Relaxed structures from a DFT study of Zr on Ru's site at the prismatic ⟨a⟩ edge dislocation in Ru (P63/mmc)

They can include metastable forms and reference structures, such as a clean host or a free molecule. Learned potentials proposed many of the starting structures, and made any amorphous part.

The defect in the dipole's cell (Ru647Zr), relaxed in PBEsol with the first 420 atoms held:
648
Lattice="36.5623 0 0 1.2785 27.9945 0 0 0 8.4954" pbc="T T T"
Ru 24.765 1.202 0.001
Ru 27.54 1.221 0.001
Ru 21.99 1.262 0.001
Ru 30.333 1.317 0.001
Ru 19.19 1.385 0.001
Ru 33.139 1.44 0.001
Ru 16.396 1.511 0.001
Ru 13.59 1.647 0.001
Ru 35.95 1.571 0.001
Ru 2.203 1.706 0.001
Ru 5.069 1.844 0.001
Ru 10.767 1.772 0.001
Ru 7.897 1.909 0.001
Ru 26.142 3.534 0.001
Ru 20.654 3.629 0.001
Ru 23.401 3.554 0.001
Ru 28.887 3.576 0.001
Ru 17.89 3.741 0.001
Ru 31.65 3.666 0.001
Ru 34.426 3.784 0.001
Ru 0.657 3.914 0.001
Ru 15.121 3.865 0.001
Ru 12.313 3.998 0.001
Ru 3.474 4.056 0.001
Ru 9.509 4.143 0.001
Ru 6.395 4.243 0.001
Ru 22.066 5.915 0.001
Ru 24.777 5.869 0.001
Ru 27.488 5.876 0.001
Ru 30.207 5.932 0.001
Ru 19.352 6 0.001
Ru 32.933 6.026 0.001
Ru 16.627 6.112 0.001
Ru 35.669 6.143 0.001
Ru 13.882 6.231 0.001
Ru 1.887 6.271 0.001
Ru 4.671 6.44 0
Ru 8.126 6.424 0.002
Ru 11.076 6.373 0.001
Ru 20.774 8.295 0.001
Ru 18.115 8.397 0.001
Ru 34.137 8.417 0.001
Ru 15.479 8.521 0.001
Ru 36.764 8.554 0.001
Ru 2.775 8.739 0.001
Ru 12.884 8.674 0.001
Ru 5.314 8.927 0
Ru 10.343 8.872 0.001
Ru 7.816 8.973 0
Ru 16.89 10.828 0.001
Ru 1.378 11.002 0.001
Ru 14.286 10.968 0.001
Ru 11.699 11.111 0
Ru 3.963 11.15 0
Ru 9.12 11.232 0
Ru 6.54 11.268 0
Ru 15.657 13.281 0.001
Ru 2.6 13.446 0.001
Ru 13.059 13.422 0.001
Ru 10.453 13.534 0
Ru 5.211 13.555 0
Ru 7.834 13.588 0
Ru 14.404 15.726 0.001
Ru 3.868 15.844 0.001
Ru 11.784 15.834 0.001
Ru 6.508 15.903 0
Ru 9.151 15.898 0
Ru 15.769 18.034 0.001
Ru 2.503 18.141 0.001
Ru 13.133 18.141 0.001
Ru 5.159 18.216 0.001
Ru 7.822 18.243 0
Ru 10.483 18.217 0.001
Ru 17.189 20.329 0.001
Ru 1.092 20.422 0.001
Ru 14.523 20.439 0.001
Ru 3.776 20.514 0.001
Ru 11.845 20.524 0.001
Ru 6.469 20.566 0.001
Ru 9.158 20.57 0.001
Ru 15.982 22.708 0.001
Ru 2.343 22.786 0.001
Ru 13.249 22.813 0.001
Ru 5.077 22.868 0.001
Ru 7.804 22.904 0.001
Ru 10.526 22.884 0.001
Ru 20.261 24.809 0.001
Ru 17.467 24.945 0.001
Ru 34.643 24.894 0.001
Ru 37.432 25.022 0.001
Ru 3.651 25.136 0.001
Ru 14.694 25.067 0.001
Ru 6.417 25.216 0.001
Ru 9.171 25.229 0.001
Ru 11.925 25.176 0.001
Ru 21.782 27.03 0.001
Ru 30.282 26.962 0.001
Ru 33.114 27.098 0.001
Ru 18.981 27.157 0.001
Ru 35.924 27.229 0.001
Ru 16.175 27.292 0.001
Ru 2.173 27.36 0.001
Ru 13.38 27.418 0.001
Ru 4.981 27.483 0.001
Ru 10.567 27.534 0.001
Ru 7.786 27.562 0.001
Ru 26.152 0.435 2.125
Ru 23.372 0.461 2.125
Ru 28.958 0.516 2.125
Ru 20.559 0.578 2.125
Ru 31.766 0.639 2.125
Ru 17.763 0.703 2.125
Ru 14.957 0.839 2.125
Ru 34.579 0.771 2.125
Ru 0.827 0.902 2.125
Ru 3.659 1.037 2.125
Ru 12.157 0.965 2.125
Ru 6.496 1.134 2.125
Ru 9.307 1.102 2.125
Ru 22.014 2.82 2.125
Ru 24.768 2.768 2.125
Ru 27.522 2.782 2.125
Ru 19.245 2.928 2.125
Ru 30.288 2.863 2.125
Ru 16.472 3.05 2.125
Ru 33.07 2.978 2.125
Ru 35.86 3.106 2.125
Ru 2.108 3.243 2.125
Ru 13.678 3.187 2.125
Ru 10.872 3.315 2.124
Ru 4.968 3.399 2.125
Ru 7.934 3.515 2.124
Ru 23.413 5.112 2.125
Ru 26.134 5.093 2.125
Ru 28.861 5.13 2.125
Ru 20.689 5.183 2.125
Ru 31.595 5.213 2.125
Ru 17.957 5.288 2.125
Ru 34.339 5.323 2.125
Ru 0.541 5.446 2.125
Ru 15.217 5.404 2.125
Ru 12.43 5.527 2.125
Ru 3.346 5.568 2.125
Ru 6.318 5.638 2.125
Ru 9.603 5.611 2.124
Ru 19.414 7.556 2.125
Ru 16.748 7.666 2.125
Ru 35.508 7.695 2.125
Ru 1.57 7.84 2.125
Ru 14.112 7.795 2.125
Ru 4.108 8.04 2.125
Ru 6.596 8.019 2.122
Ru 11.534 7.96 2.124
Ru 9.025 8.075 2.125
Ru 18.169 9.961 2.125
Ru 15.552 10.085 2.125
Ru 36.681 10.11 2.125
Ru 12.957 10.219 2.124
Ru 2.706 10.267 2.124
Ru 5.28 10.43 2.124
Ru 10.38 10.374 2.124
Ru 7.823 10.495 2.124
Ru 16.926 12.399 2.125
Ru 14.328 12.541 2.125
Ru 1.331 12.571 2.125
Ru 3.927 12.704 2.124
Ru 11.735 12.678 2.124
Ru 6.529 12.803 2.124
Ru 9.135 12.777 2.124
Ru 15.679 14.852 2.125
Ru 2.579 14.997 2.124
Ru 13.073 14.981 2.124
Ru 5.198 15.096 2.124
Ru 7.83 15.126 2.124
Ru 10.457 15.081 2.124
Ru 14.427 17.294 2.125
Ru 3.847 17.399 2.124
Ru 11.796 17.395 2.124
Ru 6.497 17.454 2.124
Ru 9.149 17.451 2.124
Ru 15.822 19.598 2.125
Ru 2.46 19.695 2.125
Ru 13.163 19.7 2.124
Ru 5.136 19.769 2.124
Ru 7.815 19.795 2.124
Ru 10.493 19.772 2.124
Ru 17.312 21.883 2.125
Ru 1.005 21.973 2.125
Ru 14.585 21.995 2.125
Ru 3.73 22.066 2.125
Ru 6.45 22.121 2.124
Ru 9.16 22.127 2.124
Ru 11.872 22.081 2.124
Ru 18.818 24.131 2.125
Ru 36.076 24.216 2.125
Ru 2.289 24.333 2.125
Ru 16.049 24.255 2.125
Ru 5.052 24.422 2.124
Ru 10.537 24.442 2.125
Ru 13.284 24.367 2.125
Ru 7.796 24.463 2.124
Ru 20.35 26.348 2.125
Ru 34.553 26.429 2.125
Ru 17.544 26.485 2.125
Ru 14.748 26.611 2.125
Ru 37.363 26.559 2.125
Ru 3.606 26.682 2.125
Ru 11.949 26.733 2.125
Ru 6.4 26.777 2.125
Ru 9.174 26.795 2.124
Ru 24.765 1.202 4.249
Ru 27.54 1.221 4.249
Ru 21.99 1.262 4.249
Ru 30.333 1.317 4.249
Ru 19.19 1.385 4.249
Ru 33.139 1.44 4.249
Ru 16.396 1.511 4.249
Ru 13.59 1.647 4.249
Ru 35.95 1.571 4.249
Ru 2.203 1.706 4.249
Ru 5.069 1.844 4.248
Ru 10.767 1.772 4.249
Ru 7.897 1.909 4.248
Ru 26.142 3.534 4.249
Ru 20.654 3.629 4.249
Ru 23.401 3.554 4.249
Ru 28.887 3.576 4.249
Ru 17.89 3.741 4.249
Ru 31.65 3.666 4.249
Ru 34.426 3.784 4.249
Ru 0.657 3.914 4.249
Ru 15.121 3.864 4.249
Ru 12.313 3.998 4.249
Ru 3.474 4.056 4.248
Ru 9.509 4.143 4.249
Ru 6.395 4.243 4.249
Ru 22.066 5.915 4.249
Ru 24.777 5.869 4.249
Ru 27.488 5.876 4.249
Ru 30.207 5.932 4.249
Ru 19.352 6 4.249
Ru 32.933 6.026 4.249
Ru 16.627 6.112 4.249
Ru 35.669 6.143 4.249
Ru 13.882 6.231 4.248
Ru 1.887 6.271 4.248
Ru 4.671 6.439 4.248
Ru 8.126 6.424 4.25
Ru 11.076 6.373 4.249
Ru 20.774 8.295 4.249
Ru 18.115 8.397 4.249
Ru 34.137 8.417 4.249
Ru 15.479 8.521 4.249
Ru 36.764 8.554 4.249
Ru 2.775 8.739 4.248
Ru 12.884 8.674 4.248
Ru 5.314 8.927 4.248
Ru 10.343 8.872 4.249
Ru 7.816 8.973 4.247
Ru 16.89 10.828 4.249
Ru 1.378 11.002 4.248
Ru 14.286 10.968 4.249
Ru 11.699 11.111 4.248
Ru 3.963 11.15 4.248
Ru 9.12 11.232 4.248
Ru 6.54 11.268 4.248
Ru 15.657 13.281 4.249
Ru 2.6 13.446 4.248
Ru 13.059 13.422 4.248
Ru 10.453 13.534 4.248
Ru 5.211 13.555 4.248
Ru 7.834 13.588 4.248
Ru 14.404 15.726 4.248
Ru 3.868 15.844 4.248
Ru 11.784 15.834 4.248
Ru 6.508 15.903 4.248
Ru 9.151 15.898 4.248
Ru 15.769 18.034 4.249
Ru 2.503 18.141 4.248
Ru 13.133 18.141 4.248
Ru 5.159 18.216 4.248
Ru 7.822 18.243 4.248
Ru 10.483 18.217 4.248
Ru 17.189 20.329 4.249
Ru 1.092 20.422 4.249
Ru 14.523 20.439 4.248
Ru 3.776 20.514 4.248
Ru 11.845 20.524 4.248
Ru 6.469 20.566 4.248
Ru 9.158 20.57 4.248
Ru 15.982 22.708 4.249
Ru 2.343 22.786 4.249
Ru 13.249 22.813 4.248
Ru 5.077 22.868 4.248
Ru 7.804 22.904 4.248
Ru 10.526 22.884 4.248
Ru 20.261 24.809 4.249
Ru 17.467 24.945 4.249
Ru 34.643 24.894 4.249
Ru 37.432 25.022 4.249
Ru 3.651 25.136 4.249
Ru 14.694 25.067 4.249
Ru 6.417 25.216 4.248
Ru 9.171 25.229 4.248
Ru 11.925 25.176 4.248
Ru 21.782 27.03 4.249
Ru 30.282 26.962 4.249
Ru 33.114 27.098 4.249
Ru 18.981 27.157 4.249
Ru 35.924 27.229 4.249
Ru 16.175 27.292 4.249
Ru 2.173 27.36 4.249
Ru 13.38 27.418 4.249
Ru 4.981 27.483 4.249
Ru 10.567 27.534 4.248
Ru 7.786 27.562 4.248
Ru 26.152 0.435 6.373
Ru 23.372 0.461 6.373
Ru 28.958 0.516 6.373
Ru 20.559 0.578 6.373
Ru 31.766 0.639 6.373
Ru 17.763 0.703 6.373
Ru 14.957 0.839 6.372
Ru 34.579 0.771 6.373
Ru 0.827 0.902 6.372
Ru 3.659 1.037 6.372
Ru 12.157 0.965 6.373
Ru 6.496 1.134 6.372
Ru 9.307 1.102 6.372
Ru 22.014 2.82 6.373
Ru 24.768 2.768 6.373
Ru 27.522 2.782 6.373
Ru 19.245 2.928 6.373
Ru 30.288 2.863 6.373
Ru 16.472 3.05 6.373
Ru 33.07 2.978 6.373
Ru 35.86 3.106 6.372
Ru 2.108 3.243 6.372
Ru 13.678 3.187 6.373
Ru 10.872 3.315 6.372
Ru 4.968 3.399 6.372
Ru 7.934 3.515 6.372
Ru 23.413 5.112 6.373
Ru 26.134 5.093 6.373
Ru 28.861 5.13 6.373
Ru 20.689 5.183 6.373
Ru 31.595 5.213 6.373
Ru 17.957 5.288 6.373
Ru 34.339 5.323 6.372
Ru 0.541 5.446 6.372
Ru 15.217 5.404 6.373
Ru 12.43 5.527 6.373
Ru 3.346 5.568 6.373
Ru 6.318 5.638 6.373
Ru 9.602 5.611 6.372
Ru 19.414 7.556 6.373
Ru 16.748 7.666 6.373
Ru 35.508 7.695 6.373
Ru 1.57 7.84 6.373
Ru 14.112 7.795 6.372
Ru 4.108 8.04 6.372
Ru 6.596 8.019 6.37
Ru 11.534 7.96 6.372
Ru 9.025 8.075 6.372
Ru 18.169 9.961 6.373
Ru 15.552 10.085 6.372
Ru 36.681 10.11 6.372
Ru 12.957 10.219 6.372
Ru 2.706 10.267 6.372
Ru 5.28 10.43 6.371
Ru 10.38 10.374 6.372
Ru 7.823 10.495 6.371
Ru 16.926 12.399 6.372
Ru 14.328 12.541 6.372
Ru 1.331 12.571 6.372
Ru 3.927 12.704 6.372
Ru 11.735 12.678 6.372
Ru 6.529 12.803 6.371
Ru 9.135 12.777 6.371
Ru 15.679 14.852 6.372
Ru 2.579 14.997 6.372
Ru 13.073 14.981 6.372
Ru 5.198 15.096 6.371
Ru 7.83 15.126 6.372
Ru 10.457 15.081 6.371
Ru 14.427 17.294 6.372
Ru 3.847 17.399 6.372
Ru 11.796 17.395 6.372
Ru 6.497 17.454 6.372
Ru 9.149 17.451 6.372
Ru 15.822 19.598 6.372
Ru 2.46 19.695 6.372
Ru 13.163 19.7 6.372
Ru 5.136 19.769 6.372
Ru 7.815 19.795 6.372
Ru 10.493 19.772 6.372
Ru 17.312 21.883 6.372
Ru 1.005 21.973 6.372
Ru 14.585 21.995 6.372
Ru 3.73 22.066 6.372
Ru 6.45 22.121 6.372
Ru 9.16 22.127 6.372
Ru 11.872 22.081 6.372
Ru 18.818 24.131 6.372
Ru 36.076 24.216 6.373
Ru 2.289 24.333 6.372
Ru 16.049 24.255 6.372
Ru 5.052 24.422 6.372
Ru 10.537 24.442 6.372
Ru 13.284 24.367 6.372
Ru 7.796 24.463 6.372
Ru 20.35 26.348 6.372
Ru 34.553 26.429 6.373
Ru 17.544 26.485 6.372
Ru 14.748 26.611 6.372
Ru 37.363 26.559 6.372
Ru 3.606 26.682 6.372
Ru 11.949 26.733 6.372
Ru 6.4 26.777 6.372
Ru 9.174 26.795 6.372
Ru 23.443 8.222 0.002
Ru 26.122 8.197 0
Ru 28.802 8.225 0
Ru 31.479 8.303 0.002
Ru 24.785 10.534 0.001
Ru 27.44 10.537 0.002
Ru 22.141 10.599 0.001
Ru 30.092 10.59 0.001
Ru 19.508 10.7 0.001
Ru 32.725 10.706 0.001
Ru 35.343 10.842 0.001
Ru 23.476 12.912 0.002
Ru 20.862 13.013 0.002
Ru 31.357 13.003 0.002
Ru 18.256 13.142 0.001
Ru 33.964 13.141 0.002
Ru 36.562 13.297 0.001
Ru 24.807 15.224 0.005
Ru 22.197 15.314 0.001
Ru 29.998 15.305 0.006
Ru 32.605 15.43 0.001
Ru 19.606 15.451 0.001
Ru 17.009 15.595 0.001
Ru 35.2 15.591 0
Ru 1.246 15.732 0.001
Ru 23.541 17.621 0
Ru 31.239 17.74 -0.001
Ru 20.968 17.775 0
Ru 18.381 17.908 0.002
Ru 33.823 17.893 0
Ru 36.431 18.024 0.002
Ru 24.892 19.949 0.004
Ru 22.387 20.029 0.001
Ru 29.831 19.978 0.003
Ru 19.818 20.2 0
Ru 32.37 20.164 0.001
Ru 34.995 20.306 0.001
Ru 24.341 22.404 0
Ru 27.661 22.351 0.005
Ru 30.605 22.445 0
Ru 21.51 22.469 0
Ru 18.721 22.592 0.001
Ru 33.405 22.556 0.001
Ru 36.165 22.678 0.001
Ru 26.026 24.475 0.002
Ru 28.977 24.61 0
Ru 23.059 24.683 0.001
Ru 31.839 24.761 0.002
Ru 24.634 26.89 0.001
Ru 27.444 26.865 0.001
Ru 24.78 7.425 2.125
Ru 27.47 7.428 2.125
Ru 22.09 7.468 2.125
Ru 30.162 7.483 2.125
Ru 32.848 7.574 2.125
Ru 26.113 9.743 2.125
Ru 23.452 9.777 2.125
Ru 28.781 9.771 2.125
Ru 20.803 9.852 2.125
Ru 31.434 9.858 2.125
Ru 34.069 9.973 2.125
Ru 24.784 12.083 2.125
Ru 27.43 12.087 2.125
Ru 30.069 12.141 2.125
Ru 22.148 12.157 2.125
Ru 19.532 12.267 2.125
Ru 32.693 12.266 2.125
Ru 35.298 12.409 2.125
Ru 26.071 14.357 2.126
Ru 28.752 14.392 2.126
Ru 23.479 14.461 2.125
Ru 20.87 14.568 2.125
Ru 31.336 14.559 2.125
Ru 18.277 14.712 2.125
Ru 33.94 14.702 2.125
Ru 36.535 14.86 2.125
Zr 27.398 16.7 2.126
Ru 24.773 16.758 2.125
Ru 22.226 16.883 2.125
Ru 30.014 16.861 2.126
Ru 19.647 17.024 2.125
Ru 32.566 17.004 2.125
Ru 17.042 17.165 2.125
Ru 35.155 17.158 2.125
Ru 1.215 17.294 2.125
Ru 23.576 19.113 2.125
Ru 26.105 19.09 2.126
Ru 28.608 19.136 2.125
Ru 21.041 19.319 2.125
Ru 31.167 19.262 2.125
Ru 18.454 19.472 2.125
Ru 33.739 19.45 2.125
Ru 36.363 19.582 2.125
Ru 22.87 21.619 2.125
Ru 25.849 21.627 2.123
Ru 29.297 21.582 2.125
Ru 32.062 21.737 2.125
Ru 20.057 21.765 2.125
Ru 34.837 21.857 2.125
Ru 27.577 23.76 2.125
Ru 24.423 23.862 2.124
Ru 21.628 23.994 2.125
Ru 30.468 23.955 2.125
Ru 33.289 24.087 2.125
Ru 26.048 26.086 2.125
Ru 23.171 26.226 2.125
Ru 28.872 26.161 2.125
Ru 31.743 26.299 2.125
Ru 23.443 8.222 4.249
Ru 31.479 8.303 4.248
Ru 24.785 10.534 4.25
Ru 27.44 10.537 4.249
Ru 22.141 10.599 4.25
Ru 30.092 10.59 4.25
Ru 19.508 10.7 4.249
Ru 32.725 10.706 4.25
Ru 35.343 10.842 4.249
Ru 23.476 12.911 4.249
Ru 20.862 13.013 4.249
Ru 31.357 13.004 4.249
Ru 18.256 13.142 4.249
Ru 33.964 13.141 4.249
Ru 36.562 13.297 4.249
Ru 24.807 15.224 4.246
Ru 29.998 15.305 4.244
Ru 32.605 15.43 4.25
Ru 19.606 15.451 4.25
Ru 17.009 15.595 4.248
Ru 35.2 15.591 4.25
Ru 1.246 15.732 4.248
Ru 18.381 17.908 4.248
Ru 36.431 18.024 4.248
Ru 24.892 19.948 4.247
Ru 29.831 19.978 4.247
Ru 19.818 20.2 4.25
Ru 32.371 20.164 4.249
Ru 34.995 20.306 4.249
Ru 27.66 22.351 4.245
Ru 30.606 22.445 4.25
Ru 21.51 22.469 4.249
Ru 18.721 22.592 4.249
Ru 33.405 22.556 4.25
Ru 36.165 22.678 4.249
Ru 26.025 24.475 4.249
Ru 28.978 24.609 4.25
Ru 23.06 24.683 4.25
Ru 31.839 24.761 4.248
Ru 24.634 26.891 4.249
Ru 27.443 26.865 4.249
Ru 26.122 8.197 4.25
Ru 28.802 8.224 4.25
Ru 26.102 12.857 4.255
Ru 28.74 12.889 4.255
Ru 27.402 15.161 4.304
Ru 22.197 15.314 4.25
Ru 26.09 17.53 4.294
Ru 23.541 17.62 4.251
Ru 28.67 17.606 4.297
Ru 31.239 17.74 4.252
Ru 20.968 17.775 4.251
Ru 33.823 17.893 4.25
Ru 22.387 20.029 4.25
Ru 27.329 19.969 4.263
Ru 24.342 22.404 4.25
Ru 24.778 7.424 6.373
Ru 27.47 7.429 6.373
Ru 22.091 7.47 6.373
Ru 30.163 7.482 6.373
Ru 32.847 7.575 6.373
Ru 23.451 9.775 6.373
Ru 26.115 9.75 6.373
Ru 28.779 9.778 6.373
Ru 20.802 9.852 6.373
Ru 31.435 9.855 6.373
Ru 34.07 9.974 6.373
Ru 24.779 12.089 6.373
Ru 27.429 12.087 6.373
Ru 30.073 12.147 6.373
Ru 22.149 12.159 6.373
Ru 19.531 12.267 6.373
Ru 32.692 12.268 6.373
Ru 35.299 12.409 6.372
Ru 26.079 14.398 6.373
Ru 28.746 14.436 6.373
Ru 23.478 14.458 6.373
Ru 20.873 14.569 6.373
Ru 31.337 14.554 6.373
Ru 18.276 14.712 6.373
Ru 33.937 14.703 6.373
Ru 36.535 14.859 6.373
Ru 24.797 16.749 6.373
Ru 27.391 16.742 6.373
Ru 29.984 16.843 6.373
Ru 22.226 16.88 6.373
Ru 19.644 17.024 6.373
Ru 32.565 16.999 6.373
Ru 17.043 17.166 6.373
Ru 35.158 17.158 6.373
Ru 1.214 17.294 6.372
Ru 23.583 19.119 6.373
Ru 26.106 19.051 6.374
Ru 28.621 19.104 6.373
Ru 21.044 19.316 6.373
Ru 31.164 19.264 6.373
Ru 33.736 19.447 6.373
Ru 18.453 19.472 6.373
Ru 36.364 19.582 6.373
Ru 22.87 21.619 6.372
Ru 25.829 21.597 6.372
Ru 29.285 21.573 6.373
Ru 32.058 21.733 6.373
Ru 20.056 21.765 6.373
Ru 34.836 21.857 6.373
Ru 27.57 23.753 6.372
Ru 24.428 23.859 6.372
Ru 21.625 23.995 6.372
Ru 30.471 23.955 6.373
Ru 33.287 24.088 6.373
Ru 26.047 26.084 6.373
Ru 23.171 26.225 6.372
Ru 28.871 26.159 6.373
Ru 31.742 26.296 6.373
Ru 27.403 15.161 8.442
Ru 28.669 17.606 8.45
Ru 26.103 12.857 8.491
Ru 28.741 12.889 8.492
Ru 26.09 17.53 8.454
Ru 27.329 19.968 8.486
